Relaxed structures from a DFT study of an adlayer of Al(CH3) on Al-terminated RuAl(100)

They can include metastable forms and reference structures, such as a clean host or a free molecule. Learned potentials proposed many of the starting structures, and made any amorphous part.

A slab (Al51C3H9Ru36), relaxed in rev-vdW-DF2 with the first 48 atoms held:
99
Lattice="10.7907 0 0 -4.1503 9.9606 0 0 0 27.5" pbc="T T F"
Al 0 0 6
Al 4.15 0.83 6
Al 8.3 1.66 6
Al 1.66 2.49 6
Al 5.81 3.32 6
Al -0.83 4.15 6
Al 3.32 4.98 6
Al 7.471 5.81 6
Al 0.83 6.64 6
Al 4.98 7.471 6
Al -1.66 8.3 6
Al 2.49 9.131 6
Ru 2.075 0.415 7.496
Ru 6.225 1.245 7.496
Ru -0.415 2.075 7.496
Ru 3.735 2.905 7.496
Ru 7.886 3.735 7.496
Ru 1.245 4.565 7.496
Ru 5.395 5.395 7.496
Ru -1.245 6.225 7.496
Ru 2.905 7.056 7.496
Ru 7.055 7.886 7.496
Ru 0.415 8.716 7.496
Ru 4.565 9.546 7.496
Al 0 0 8.993
Al 4.15 0.83 8.993
Al 8.3 1.66 8.993
Al 1.66 2.49 8.993
Al 5.81 3.32 8.993
Al -0.83 4.15 8.993
Al 3.32 4.98 8.993
Al 7.471 5.81 8.993
Al 0.83 6.64 8.993
Al 4.98 7.471 8.993
Al -1.66 8.3 8.993
Al 2.49 9.131 8.993
Ru 2.075 0.415 10.489
Ru 6.225 1.245 10.489
Ru -0.415 2.075 10.489
Ru 3.735 2.905 10.489
Ru 7.886 3.735 10.489
Ru 1.245 4.565 10.489
Ru 5.395 5.395 10.489
Ru -1.245 6.225 10.489
Ru 2.905 7.056 10.489
Ru 7.055 7.886 10.489
Ru 0.415 8.716 10.489
Ru 4.565 9.546 10.489
Al 8.292 1.695 11.942
Al 4.15 0.834 11.961
Al 1.672 2.486 11.959
Al 5.804 3.345 11.993
Al -0.838 4.144 11.953
Al 3.346 4.994 12.01
Al 7.435 5.813 12.007
Al 0.849 6.642 11.964
Al 4.988 7.434 12.003
Al -1.672 8.299 11.966
Al 2.478 9.111 11.957
Al -4.128 9.946 11.955
Ru 4.562 9.588 13.408
Ru 2.075 0.406 13.508
Ru 6.224 1.244 13.51
Ru -0.406 2.076 13.497
Ru 3.743 2.897 13.525
Ru 7.882 3.73 13.529
Ru 1.237 4.553 13.491
Ru -1.244 6.218 13.475
Ru 0.418 8.712 13.505
Ru 2.899 7.056 13.625
Ru 7.066 7.886 13.618
Ru 5.396 5.386 13.666
Al 10.762 0.037 14.77
Al 4.138 0.82 14.777
Al 8.314 1.655 14.761
Al 1.673 2.478 14.778
Al -0.833 4.144 14.769
Al 0.783 6.613 14.779
Al 4.956 7.62 14.806
Al -1.611 8.295 14.796
Al 2.508 9.18 14.768
Al 5.826 3.242 14.897
Al 3.243 4.891 14.906
Al 7.57 5.761 14.911
Al 5.407 5.325 16.422
Al 3.307 6.84 16.666
Al 6.77 7.531 16.679
H 6.155 2.433 16.908
C 5.757 3.416 17.243
H 4.816 3.184 17.765
H -3.841 9.825 17.943
H 6.51 3.739 17.982
H 2.405 8.904 18
H 1.253 7.552 18.106
C 2.325 7.809 18.101
C -3.497 8.794 18.126
H -2.403 8.826 18.256
H 2.741 7.534 19.083
H 6.851 8.46 19.078

A slab (Al51C3H9Ru36), relaxed in rev-vdW-DF2 with the first 48 atoms held:
99
Lattice="10.7907 0 0 -4.1503 9.9606 0 0 0 27.5" pbc="T T F"
Al 0 0 6
Al 4.15 0.83 6
Al 8.3 1.66 6
Al 1.66 2.49 6
Al 5.81 3.32 6
Al -0.83 4.15 6
Al 3.32 4.98 6
Al 7.471 5.81 6
Al 0.83 6.64 6
Al 4.98 7.471 6
Al -1.66 8.3 6
Al 2.49 9.131 6
Ru 2.075 0.415 7.496
Ru 6.225 1.245 7.496
Ru -0.415 2.075 7.496
Ru 3.735 2.905 7.496
Ru 7.886 3.735 7.496
Ru 1.245 4.565 7.496
Ru 5.395 5.395 7.496
Ru -1.245 6.225 7.496
Ru 2.905 7.056 7.496
Ru 7.055 7.886 7.496
Ru 0.415 8.716 7.496
Ru 4.565 9.546 7.496
Al 0 0 8.993
Al 4.15 0.83 8.993
Al 8.3 1.66 8.993
Al 1.66 2.49 8.993
Al 5.81 3.32 8.993
Al -0.83 4.15 8.993
Al 3.32 4.98 8.993
Al 7.471 5.81 8.993
Al 0.83 6.64 8.993
Al 4.98 7.471 8.993
Al -1.66 8.3 8.993
Al 2.49 9.131 8.993
Ru 2.075 0.415 10.489
Ru 6.225 1.245 10.489
Ru -0.415 2.075 10.489
Ru 3.735 2.905 10.489
Ru 7.886 3.735 10.489
Ru 1.245 4.565 10.489
Ru 5.395 5.395 10.489
Ru -1.245 6.225 10.489
Ru 2.905 7.056 10.489
Ru 7.055 7.886 10.489
Ru 0.415 8.716 10.489
Ru 4.565 9.546 10.489
Al 1.696 2.495 11.942
Al 4.175 0.834 11.993
Al 8.264 1.653 12.003
Al 5.827 3.288 12.006
Al -0.852 4.165 11.955
Al 3.317 4.971 11.954
Al 7.474 5.798 11.965
Al 0.822 6.649 11.959
Al 4.974 7.489 11.964
Al -1.656 8.301 11.961
Al 2.493 9.16 12.011
Al 6.627 9.942 11.957
Ru -0.374 2.088 13.408
Ru 2.075 0.413 13.51
Ru 3.732 2.9 13.53
Ru 1.243 4.574 13.498
Ru 5.388 5.393 13.474
Ru -1.253 6.221 13.508
Ru 2.897 7.043 13.491
Ru 7.05 7.886 13.505
Ru 0.404 8.719 13.525
Ru 7.882 3.744 13.617
Ru 4.568 9.54 13.626
Ru 6.217 1.242 13.666
Al 0.039 0.035 14.768
Al 8.448 1.696 14.806
Al 1.65 2.499 14.762
Al -0.786 4.138 14.771
Al 3.315 4.975 14.77
Al 7.446 5.854 14.795
Al 0.813 6.647 14.778
Al 4.973 7.416 14.78
Al -1.664 8.284 14.776
Al 4.073 0.814 14.895
Al 5.728 3.393 14.91
Al 2.436 9.025 14.907
Al 6.154 1.227 16.423
Al 7.667 3.332 16.683
Al 4.213 9.835 16.665
H 3.209 0.703 16.895
C 4.255 0.838 17.245
H 0.31 9.893 17.84
H 4.188 1.708 17.919
H 6.511 9.618 17.915
H -1.074 4.295 18.002
C 8.623 4.301 18.134
C 5.476 9.288 18.102
H 8.3 5.352 18.201
H 5.494 8.194 18.227
H 8.402 3.819 19.099
H 5.155 9.73 19.059

A slab (Al51C3H9Ru36), relaxed in rev-vdW-DF2 with the first 48 atoms held:
99
Lattice="10.7907 0 0 -4.1503 9.9606 0 0 0 27.5" pbc="T T F"
Al 0 0 6
Al 4.15 0.83 6
Al 8.3 1.66 6
Al 1.66 2.49 6
Al 5.81 3.32 6
Al -0.83 4.15 6
Al 3.32 4.98 6
Al 7.471 5.81 6
Al 0.83 6.64 6
Al 4.98 7.471 6
Al -1.66 8.3 6
Al 2.49 9.131 6
Ru 2.075 0.415 7.496
Ru 6.225 1.245 7.496
Ru -0.415 2.075 7.496
Ru 3.735 2.905 7.496
Ru 7.886 3.735 7.496
Ru 1.245 4.565 7.496
Ru 5.395 5.395 7.496
Ru -1.245 6.225 7.496
Ru 2.905 7.056 7.496
Ru 7.055 7.886 7.496
Ru 0.415 8.716 7.496
Ru 4.565 9.546 7.496
Al 0 0 8.993
Al 4.15 0.83 8.993
Al 8.3 1.66 8.993
Al 1.66 2.49 8.993
Al 5.81 3.32 8.993
Al -0.83 4.15 8.993
Al 3.32 4.98 8.993
Al 7.471 5.81 8.993
Al 0.83 6.64 8.993
Al 4.98 7.471 8.993
Al -1.66 8.3 8.993
Al 2.49 9.131 8.993
Ru 2.075 0.415 10.489
Ru 6.225 1.245 10.489
Ru -0.415 2.075 10.489
Ru 3.735 2.905 10.489
Ru 7.886 3.735 10.489
Ru 1.245 4.565 10.489
Ru 5.395 5.395 10.489
Ru -1.245 6.225 10.489
Ru 2.905 7.056 10.489
Ru 7.055 7.886 10.489
Ru 0.415 8.716 10.489
Ru 4.565 9.546 10.489
Al 7.506 5.816 11.942
Al 10.783 0.009 11.959
Al 4.144 0.849 11.964
Al 8.304 1.661 11.961
Al 1.663 2.519 12.011
Al 5.797 3.301 11.957
Al -0.805 4.154 11.993
Al 3.284 4.973 12.003
Al 0.846 6.608 12.006
Al 4.958 7.485 11.955
Al -1.663 8.291 11.954
Al 2.494 9.119 11.965
Ru 5.436 5.408 13.408
Ru 2.067 0.403 13.491
Ru 6.221 1.246 13.505
Ru -0.426 2.079 13.525
Ru 7.885 3.733 13.51
Ru -1.248 6.22 13.53
Ru 7.053 7.894 13.498
Ru 0.407 8.713 13.474
Ru 4.557 9.541 13.507
Ru 3.738 2.9 13.626
Ru 2.902 7.065 13.617
Ru 1.237 4.562 13.666
Al 10.774 0.007 14.778
Al 4.143 0.776 14.779
Al 8.296 1.644 14.776
Al 5.849 3.356 14.768
Al 3.468 5.016 14.807
Al 7.461 5.819 14.762
Al 5.025 7.458 14.77
Al -1.665 8.296 14.769
Al 2.466 9.174 14.796
Al 1.606 2.384 14.907
Al -0.907 4.135 14.896
Al 0.747 6.713 14.909
Al 1.175 4.548 16.423
Al 3.383 3.193 16.664
Al 2.686 6.654 16.681
H 9.022 4.011 16.895
C -0.725 4.161 17.246
H -0.512 3.264 17.849
H 5.67 3.034 17.938
H -0.802 5.037 17.911
H 4.722 7.713 17.955
C 4.651 2.645 18.097
C 3.637 7.63 18.132
H 4.721 1.548 18.176
H 3.24 8.649 18.259
H 4.297 3.03 19.067
H 3.496 7.092 19.084

A slab (Al52C4H12Ru36), relaxed in rev-vdW-DF2 with the first 48 atoms held:
104
Lattice="10.7907 0 0 -4.1503 9.9606 0 0 0 27.5" pbc="T T F"
Al 0 0 6
Al 4.15 0.83 6
Al 8.3 1.66 6
Al 1.66 2.49 6
Al 5.81 3.32 6
Al -0.83 4.15 6
Al 3.32 4.98 6
Al 7.471 5.81 6
Al 0.83 6.64 6
Al 4.98 7.471 6
Al -1.66 8.3 6
Al 2.49 9.131 6
Ru 2.075 0.415 7.496
Ru 6.225 1.245 7.496
Ru -0.415 2.075 7.496
Ru 3.735 2.905 7.496
Ru 7.886 3.735 7.496
Ru 1.245 4.565 7.496
Ru 5.395 5.395 7.496
Ru -1.245 6.225 7.496
Ru 2.905 7.056 7.496
Ru 7.055 7.886 7.496
Ru 0.415 8.716 7.496
Ru 4.565 9.546 7.496
Al 0 0 8.993
Al 4.15 0.83 8.993
Al 8.3 1.66 8.993
Al 1.66 2.49 8.993
Al 5.81 3.32 8.993
Al -0.83 4.15 8.993
Al 3.32 4.98 8.993
Al 7.471 5.81 8.993
Al 0.83 6.64 8.993
Al 4.98 7.471 8.993
Al -1.66 8.3 8.993
Al 2.49 9.131 8.993
Ru 2.075 0.415 10.489
Ru 6.225 1.245 10.489
Ru -0.415 2.075 10.489
Ru 3.735 2.905 10.489
Ru 7.886 3.735 10.489
Ru 1.245 4.565 10.489
Ru 5.395 5.395 10.489
Ru -1.245 6.225 10.489
Ru 2.905 7.056 10.489
Ru 7.055 7.886 10.489
Ru 0.415 8.716 10.489
Ru 4.565 9.546 10.489
Al 4.169 0.833 11.981
Al 8.289 1.643 11.978
Al 1.677 2.492 11.957
Al 5.804 3.303 11.984
Al -0.833 4.145 11.956
Al 3.317 4.975 11.962
Al 7.466 5.827 11.957
Al 0.835 6.648 11.962
Al 4.976 7.489 11.981
Al -1.664 8.296 11.962
Al 2.501 9.147 12.001
Al 6.627 9.948 11.984
Ru 2.092 0.408 13.493
Ru -0.381 2.07 13.503
Ru 3.74 2.895 13.533
Ru 7.868 3.765 13.502
Ru 1.239 4.567 13.499
Ru 5.382 5.408 13.493
Ru -1.242 6.22 13.499
Ru 2.912 7.045 13.517
Ru 7.044 7.886 13.533
Ru 0.403 8.718 13.517
Ru 6.211 1.249 13.619
Ru 4.575 9.534 13.619
Al 8.337 1.717 14.724
Al 1.683 2.488 14.775
Al -0.828 4.153 14.772
Al 3.309 4.968 14.775
Al 7.459 5.83 14.776
Al 0.832 6.644 14.78
Al -1.668 8.286 14.775
Al 2.443 9.06 14.848
Al 4.1 0.814 14.899
Al 5.768 3.387 14.865
Al 4.985 7.418 14.899
Al -4.072 9.947 14.865
Al 6.251 1.165 16.483
Al 4.483 9.539 16.482
Al -0.641 1.777 16.695
Al 7.695 3.411 16.698
H 3.322 0.575 16.901
H 5.071 6.609 16.901
C 4.323 0.894 17.277
C 4.974 7.654 17.276
H 4.132 1.835 17.815
H 5.914 7.843 17.818
H -1.789 5.334 17.935
H 4.565 0.103 18.008
H 0.507 3.764 17.988
H 4.148 7.571 18.004
C 0.372 2.685 18.158
C 8.14 4.689 18.167
H 1.366 2.224 18.28
H 7.274 5.334 18.385
H -0.174 2.556 19.107
H 8.378 4.124 19.083

A slab (Al52C4H12Ru36), relaxed in rev-vdW-DF2 with the first 48 atoms held:
104
Lattice="10.7907 0 0 -4.1503 9.9606 0 0 0 27.5" pbc="T T F"
Al 0 0 6
Al 4.15 0.83 6
Al 8.3 1.66 6
Al 1.66 2.49 6
Al 5.81 3.32 6
Al -0.83 4.15 6
Al 3.32 4.98 6
Al 7.471 5.81 6
Al 0.83 6.64 6
Al 4.98 7.471 6
Al -1.66 8.3 6
Al 2.49 9.131 6
Ru 2.075 0.415 7.496
Ru 6.225 1.245 7.496
Ru -0.415 2.075 7.496
Ru 3.735 2.905 7.496
Ru 7.886 3.735 7.496
Ru 1.245 4.565 7.496
Ru 5.395 5.395 7.496
Ru -1.245 6.225 7.496
Ru 2.905 7.056 7.496
Ru 7.055 7.886 7.496
Ru 0.415 8.716 7.496
Ru 4.565 9.546 7.496
Al 0 0 8.993
Al 4.15 0.83 8.993
Al 8.3 1.66 8.993
Al 1.66 2.49 8.993
Al 5.81 3.32 8.993
Al -0.83 4.15 8.993
Al 3.32 4.98 8.993
Al 7.471 5.81 8.993
Al 0.83 6.64 8.993
Al 4.98 7.471 8.993
Al -1.66 8.3 8.993
Al 2.49 9.131 8.993
Ru 2.075 0.415 10.489
Ru 6.225 1.245 10.489
Ru -0.415 2.075 10.489
Ru 3.735 2.905 10.489
Ru 7.886 3.735 10.489
Ru 1.245 4.565 10.489
Ru 5.395 5.395 10.489
Ru -1.245 6.225 10.489
Ru 2.905 7.056 10.489
Ru 7.055 7.886 10.489
Ru 0.415 8.716 10.489
Ru 4.565 9.546 10.489
Al 4.169 0.833 11.981
Al 8.289 1.643 11.978
Al 1.677 2.492 11.957
Al 5.803 3.303 11.984
Al -0.833 4.145 11.956
Al 3.317 4.975 11.962
Al 7.466 5.827 11.957
Al 0.835 6.648 11.962
Al 4.976 7.489 11.981
Al -1.664 8.296 11.962
Al 2.501 9.147 12.001
Al 6.627 9.948 11.984
Ru 2.091 0.408 13.493
Ru -0.382 2.071 13.503
Ru 3.74 2.895 13.533
Ru 7.868 3.765 13.502
Ru 1.239 4.567 13.499
Ru 5.382 5.408 13.494
Ru -1.242 6.221 13.499
Ru 2.912 7.045 13.517
Ru 7.044 7.886 13.533
Ru 0.403 8.718 13.517
Ru 6.211 1.249 13.618
Ru 4.575 9.534 13.619
Al 8.338 1.717 14.724
Al 1.683 2.488 14.775
Al -0.829 4.154 14.772
Al 3.309 4.968 14.775
Al 7.459 5.831 14.776
Al 0.832 6.644 14.78
Al -1.668 8.286 14.775
Al 2.443 9.06 14.848
Al 4.099 0.814 14.898
Al 5.768 3.387 14.865
Al 4.985 7.418 14.899
Al -4.072 9.948 14.865
Al 6.25 1.165 16.483
Al 4.483 9.54 16.483
Al -0.64 1.779 16.695
Al 7.696 3.411 16.697
H 3.324 0.569 16.902
H 5.059 6.611 16.903
C 4.322 0.894 17.277
C 4.972 7.657 17.279
H 4.126 1.837 17.812
H 5.916 7.841 17.816
H 4.567 0.107 18.011
H 0.562 3.756 17.952
H -1.759 5.289 17.974
H 4.15 7.579 18.011
C 0.368 2.692 18.158
C 8.13 4.688 18.171
H 1.334 2.19 18.328
H 7.285 5.374 18.34
H -0.212 2.628 19.093
H 8.295 4.123 19.102

A slab (Al52C4H12Ru36), relaxed in rev-vdW-DF2 with the first 48 atoms held:
104
Lattice="10.7907 0 0 -4.1503 9.9606 0 0 0 27.5" pbc="T T F"
Al 0 0 6
Al 4.15 0.83 6
Al 8.3 1.66 6
Al 1.66 2.49 6
Al 5.81 3.32 6
Al -0.83 4.15 6
Al 3.32 4.98 6
Al 7.471 5.81 6
Al 0.83 6.64 6
Al 4.98 7.471 6
Al -1.66 8.3 6
Al 2.49 9.131 6
Ru 2.075 0.415 7.496
Ru 6.225 1.245 7.496
Ru -0.415 2.075 7.496
Ru 3.735 2.905 7.496
Ru 7.886 3.735 7.496
Ru 1.245 4.565 7.496
Ru 5.395 5.395 7.496
Ru -1.245 6.225 7.496
Ru 2.905 7.056 7.496
Ru 7.055 7.886 7.496
Ru 0.415 8.716 7.496
Ru 4.565 9.546 7.496
Al 0 0 8.993
Al 4.15 0.83 8.993
Al 8.3 1.66 8.993
Al 1.66 2.49 8.993
Al 5.81 3.32 8.993
Al -0.83 4.15 8.993
Al 3.32 4.98 8.993
Al 7.471 5.81 8.993
Al 0.83 6.64 8.993
Al 4.98 7.471 8.993
Al -1.66 8.3 8.993
Al 2.49 9.131 8.993
Ru 2.075 0.415 10.489
Ru 6.225 1.245 10.489
Ru -0.415 2.075 10.489
Ru 3.735 2.905 10.489
Ru 7.886 3.735 10.489
Ru 1.245 4.565 10.489
Ru 5.395 5.395 10.489
Ru -1.245 6.225 10.489
Ru 2.905 7.056 10.489
Ru 7.055 7.886 10.489
Ru 0.415 8.716 10.489
Ru 4.565 9.546 10.489
Al 0.007 0.017 11.984
Al 4.133 0.828 11.957
Al 8.312 1.677 11.978
Al 1.641 2.487 11.981
Al 5.824 3.333 11.984
Al -0.841 4.134 12.001
Al 3.324 4.985 11.962
Al 7.475 5.792 11.981
Al 0.825 6.633 11.962
Al 4.985 7.454 11.957
Al -1.657 8.306 11.962
Al 2.493 9.136 11.956
Ru 2.071 0.425 13.533
Ru 6.191 1.25 13.503
Ru 3.719 2.912 13.493
Ru 1.257 4.563 13.517
Ru 5.406 5.395 13.533
Ru -1.252 6.236 13.517
Ru 2.902 7.06 13.499
Ru 7.068 7.873 13.493
Ru 0.421 8.714 13.499
Ru 4.583 9.516 13.503
Ru -0.401 2.071 13.619
Ru 7.876 3.746 13.619
Al 8.263 1.603 14.724
Al 4.127 0.833 14.776
Al -0.783 4.221 14.848
Al 3.328 4.995 14.775
Al 0.828 6.637 14.78
Al 4.991 7.45 14.775
Al -1.649 8.313 14.775
Al 2.488 9.128 14.772
Al 1.711 2.506 14.899
Al 5.732 3.333 14.865
Al 7.466 5.863 14.899
Al -4.108 9.894 14.865
Al -0.441 2.154 16.482
Al 7.969 3.742 16.482
Al 6.451 1.544 16.697
Al 4.754 9.868 16.696
H 2.487 2.742 16.902
H 7.383 6.671 16.901
C 1.487 2.425 17.277
C 7.478 5.625 17.278
H 1.677 1.483 17.816
H 6.538 5.438 17.818
H 1.244 3.216 18.008
H 8.303 5.708 18.006
H 3.392 8.008 17.971
H 1.074 9.541 17.952
C 5.44 0.639 18.163
C 4.31 8.584 18.161
H 4.485 1.159 18.344
H 5.14 7.874 18.311
H 6.029 0.685 19.093
H 4.173 9.141 19.102

A slab (Al52C4H12Ru36), relaxed in rev-vdW-DF2 with the first 48 atoms held:
104
Lattice="10.7907 0 0 -4.1503 9.9606 0 0 0 27.5" pbc="T T F"
Al 0 0 6
Al 4.15 0.83 6
Al 8.3 1.66 6
Al 1.66 2.49 6
Al 5.81 3.32 6
Al -0.83 4.15 6
Al 3.32 4.98 6
Al 7.471 5.81 6
Al 0.83 6.64 6
Al 4.98 7.471 6
Al -1.66 8.3 6
Al 2.49 9.131 6
Ru 2.075 0.415 7.496
Ru 6.225 1.245 7.496
Ru -0.415 2.075 7.496
Ru 3.735 2.905 7.496
Ru 7.886 3.735 7.496
Ru 1.245 4.565 7.496
Ru 5.395 5.395 7.496
Ru -1.245 6.225 7.496
Ru 2.905 7.056 7.496
Ru 7.055 7.886 7.496
Ru 0.415 8.716 7.496
Ru 4.565 9.546 7.496
Al 0 0 8.993
Al 4.15 0.83 8.993
Al 8.3 1.66 8.993
Al 1.66 2.49 8.993
Al 5.81 3.32 8.993
Al -0.83 4.15 8.993
Al 3.32 4.98 8.993
Al 7.471 5.81 8.993
Al 0.83 6.64 8.993
Al 4.98 7.471 8.993
Al -1.66 8.3 8.993
Al 2.49 9.131 8.993
Ru 2.075 0.415 10.489
Ru 6.225 1.245 10.489
Ru -0.415 2.075 10.489
Ru 3.735 2.905 10.489
Ru 7.886 3.735 10.489
Ru 1.245 4.565 10.489
Ru 5.395 5.395 10.489
Ru -1.245 6.225 10.489
Ru 2.905 7.056 10.489
Ru 7.055 7.886 10.489
Ru 0.415 8.716 10.489
Ru 4.565 9.546 10.489
Al 4.169 0.833 11.981
Al 8.289 1.643 11.978
Al 1.677 2.492 11.957
Al 5.804 3.303 11.984
Al -0.833 4.145 11.956
Al 3.317 4.975 11.962
Al 7.466 5.827 11.957
Al 0.835 6.648 11.962
Al 4.976 7.489 11.981
Al -1.664 8.296 11.962
Al 2.501 9.147 12.001
Al 6.627 9.948 11.984
Ru 2.092 0.408 13.493
Ru -0.381 2.07 13.503
Ru 3.74 2.895 13.533
Ru 7.868 3.765 13.503
Ru 1.239 4.567 13.499
Ru 5.383 5.408 13.493
Ru -1.241 6.221 13.499
Ru 2.912 7.045 13.517
Ru 7.044 7.886 13.533
Ru 0.403 8.718 13.517
Ru 6.211 1.25 13.619
Ru 4.575 9.534 13.619
Al 8.338 1.716 14.724
Al 1.683 2.487 14.776
Al -0.828 4.153 14.772
Al 3.31 4.968 14.775
Al 7.46 5.831 14.775
Al 0.832 6.644 14.78
Al -1.667 8.286 14.775
Al 2.443 9.06 14.848
Al 4.1 0.814 14.899
Al 5.768 3.388 14.865
Al 4.985 7.418 14.899
Al -4.072 9.947 14.865
Al 6.251 1.167 16.482
Al 4.482 9.539 16.482
Al -0.64 1.776 16.697
Al 7.698 3.413 16.695
H 3.325 0.573 16.903
H 5.072 6.61 16.901
C 4.323 0.898 17.277
C 4.971 7.654 17.277
H 4.128 1.843 17.809
H 5.909 7.845 17.822
H 0.63 3.726 17.929
H 4.569 0.114 18.014
H -1.707 5.247 17.982
H 4.143 7.568 18.002
C 0.376 2.68 18.16
C 8.147 4.696 18.16
H 7.333 5.427 18.292
H 1.309 2.133 18.367
H -0.229 2.675 19.082
H 8.255 4.14 19.105

A slab (Al53C5H15Ru36), relaxed in rev-vdW-DF2 with the first 48 atoms held:
109
Lattice="10.7907 0 0 -4.1503 9.9606 0 0 0 27.5" pbc="T T F"
Al 0 0 6
Al 4.15 0.83 6
Al 8.3 1.66 6
Al 1.66 2.49 6
Al 5.81 3.32 6
Al -0.83 4.15 6
Al 3.32 4.98 6
Al 7.471 5.81 6
Al 0.83 6.64 6
Al 4.98 7.471 6
Al -1.66 8.3 6
Al 2.49 9.131 6
Ru 2.075 0.415 7.496
Ru 6.225 1.245 7.496
Ru -0.415 2.075 7.496
Ru 3.735 2.905 7.496
Ru 7.886 3.735 7.496
Ru 1.245 4.565 7.496
Ru 5.395 5.395 7.496
Ru -1.245 6.225 7.496
Ru 2.905 7.056 7.496
Ru 7.055 7.886 7.496
Ru 0.415 8.716 7.496
Ru 4.565 9.546 7.496
Al 0 0 8.993
Al 4.15 0.83 8.993
Al 8.3 1.66 8.993
Al 1.66 2.49 8.993
Al 5.81 3.32 8.993
Al -0.83 4.15 8.993
Al 3.32 4.98 8.993
Al 7.471 5.81 8.993
Al 0.83 6.64 8.993
Al 4.98 7.471 8.993
Al -1.66 8.3 8.993
Al 2.49 9.131 8.993
Ru 2.075 0.415 10.489
Ru 6.225 1.245 10.489
Ru -0.415 2.075 10.489
Ru 3.735 2.905 10.489
Ru 7.886 3.735 10.489
Ru 1.245 4.565 10.489
Ru 5.395 5.395 10.489
Ru -1.245 6.225 10.489
Ru 2.905 7.056 10.489
Ru 7.055 7.886 10.489
Ru 0.415 8.716 10.489
Ru 4.565 9.546 10.489
Al 10.777 0.004 11.961
Al 4.164 0.827 11.961
Al 8.283 1.656 12.008
Al 1.656 2.493 11.955
Al 5.842 3.281 11.979
Al -0.837 4.158 11.98
Al 3.281 4.997 11.967
Al 7.509 5.793 11.966
Al 0.837 6.632 11.98
Al 4.948 7.51 11.979
Al -1.655 8.298 11.954
Al 2.508 9.134 12.008
Ru 5.394 5.396 13.353
Ru 2.075 0.415 13.524
Ru -0.397 2.078 13.483
Ru 3.724 2.908 13.463
Ru 1.266 4.568 13.539
Ru -1.268 6.223 13.538
Ru 7.068 7.884 13.461
Ru 0.398 8.712 13.483
Ru 6.212 1.258 13.615
Ru 7.877 3.756 13.628
Ru 2.914 7.033 13.631
Ru 4.579 9.534 13.615
Al 0.035 0.001 14.779
Al 4.116 0.829 14.779
Al 1.665 2.498 14.784
Al -0.78 4.147 14.791
Al 0.779 6.643 14.792
Al -1.664 8.292 14.784
Al 2.42 9.118 14.849
Al 8.372 1.673 14.851
Al 5.703 3.398 14.861
Al 3.414 4.919 14.899
Al 7.373 5.867 14.891
Al 5.088 7.394 14.859
Al 3.093 7.068 16.549
Al 6.394 1.312 16.586
Al 7.691 3.713 16.556
Al 4.396 9.473 16.588
Al 5.381 5.393 16.879
H -0.343 0.858 17.84
H 4.079 1.73 17.78
H 0.749 7.284 17.767
H 6.73 9.078 17.755
H 0.311 9.937 17.806
C 4.89 0.989 17.877
H -0.852 3.451 17.917
C -1.714 4.137 17.94
H -1.345 5.173 17.877
H 1.388 5.62 17.943
C 1.665 6.685 17.905
C 5.898 9.793 17.88
H 5.301 1.096 18.895
H 8.595 4.019 18.925
C 5.447 5.42 18.876
H 2.074 6.959 18.892
H 5.497 9.638 18.897
H 6.22 6.127 19.219
H 5.697 4.424 19.277
H 4.485 5.728 19.315

A slab (Al53C5H15Ru36), relaxed in rev-vdW-DF2 with the first 48 atoms held:
109
Lattice="10.7907 0 0 -4.1503 9.9606 0 0 0 27.5" pbc="T T F"
Al 0 0 6
Al 4.15 0.83 6
Al 8.3 1.66 6
Al 1.66 2.49 6
Al 5.81 3.32 6
Al -0.83 4.15 6
Al 3.32 4.98 6
Al 7.471 5.81 6
Al 0.83 6.64 6
Al 4.98 7.471 6
Al -1.66 8.3 6
Al 2.49 9.131 6
Ru 2.075 0.415 7.496
Ru 6.225 1.245 7.496
Ru -0.415 2.075 7.496
Ru 3.735 2.905 7.496
Ru 7.886 3.735 7.496
Ru 1.245 4.565 7.496
Ru 5.395 5.395 7.496
Ru -1.245 6.225 7.496
Ru 2.905 7.056 7.496
Ru 7.055 7.886 7.496
Ru 0.415 8.716 7.496
Ru 4.565 9.546 7.496
Al 0 0 8.993
Al 4.15 0.83 8.993
Al 8.3 1.66 8.993
Al 1.66 2.49 8.993
Al 5.81 3.32 8.993
Al -0.83 4.15 8.993
Al 3.32 4.98 8.993
Al 7.471 5.81 8.993
Al 0.83 6.64 8.993
Al 4.98 7.471 8.993
Al -1.66 8.3 8.993
Al 2.49 9.131 8.993
Ru 2.075 0.415 10.489
Ru 6.225 1.245 10.489
Ru -0.415 2.075 10.489
Ru 3.735 2.905 10.489
Ru 7.886 3.735 10.489
Ru 1.245 4.565 10.489
Ru 5.395 5.395 10.489
Ru -1.245 6.225 10.489
Ru 2.905 7.056 10.489
Ru 7.055 7.886 10.489
Ru 0.415 8.716 10.489
Ru 4.565 9.546 10.489
Al 4.147 0.833 11.955
Al 8.332 1.621 11.979
Al 1.653 2.498 11.98
Al 5.77 3.337 11.967
Al -0.792 4.133 11.966
Al 3.328 4.972 11.98
Al 7.438 5.85 11.979
Al 0.835 6.638 11.954
Al 4.998 7.474 12.009
Al -1.674 8.304 11.961
Al 2.504 9.127 11.961
Al 6.623 9.957 12.008
Ru 7.883 3.736 13.353
Ru 2.093 0.418 13.483
Ru 6.215 1.248 13.463
Ru 3.756 2.908 13.539
Ru 1.222 4.562 13.538
Ru -1.232 6.224 13.46
Ru 2.888 7.052 13.484
Ru 0.415 8.715 13.524
Ru -0.423 2.095 13.627
Ru 5.404 5.373 13.632
Ru 7.07 7.874 13.615
Ru 4.552 9.559 13.616
Al 4.155 0.838 14.784
Al 1.71 2.487 14.791
Al 3.269 4.982 14.792
Al 0.827 6.632 14.785
Al 4.911 7.458 14.85
Al -1.625 8.301 14.779
Al 2.456 9.13 14.779
Al 0.072 0.013 14.851
Al 8.194 1.739 14.861
Al 5.903 3.258 14.9
Al -0.929 4.206 14.889
Al 7.579 5.735 14.859
Al 5.582 5.405 16.55
Al -0.609 2.051 16.556
Al 6.886 7.812 16.589
Al 4.733 9.611 16.586
Al 7.867 3.735 16.88
H 6.572 0.075 17.783
H 3.244 5.636 17.774
H -1.58 7.413 17.77
H 2.798 8.281 17.806
H -1.998 9.158 17.832
H 1.649 1.814 17.904
C 0.773 2.481 17.942
H 1.119 3.525 17.895
H 3.868 3.965 17.94
C 4.154 5.027 17.907
C -2.406 8.135 17.884
C 3.23 9.292 17.878
H 0.297 2.335 18.927
C 7.95 3.75 18.876
H 4.568 5.293 18.895
H -2.813 7.998 18.9
H 3.644 9.396 18.896
H 8.843 4.296 19.22
H 8.009 2.722 19.269
H 7.065 4.231 19.321
